Relaxed structures from a DFT study of gaseous HfF3(NMe2); name: (dimethylamido)trifluorohafnium

They can include metastable forms and fragments. An ion may have rearranged or come apart. Learned potentials proposed many of the starting structures.

The anion of HfF3(NMe2) (2 C, 3 F, 6 H, 1 Hf and 1 N atoms, charge -1, doublet), relaxed in ωB97X-D3(BJ):
13
pbc="F F F"
Hf 1.387 0.591 1.251
F 2.529 -0.97 0.779
F 2.887 1.868 1.038
F 0.179 1.988 1.994
C -1.431 0.525 -0.164
N -0.161 -0.139 0.03
C -0.028 -1.259 -0.876
H -1.551 0.909 -1.203
H -2.286 -0.166 0.014
H -1.535 1.374 0.527
H -0.833 -2.011 -0.717
H 0.938 -1.763 -0.73
H -0.097 -0.947 -1.943
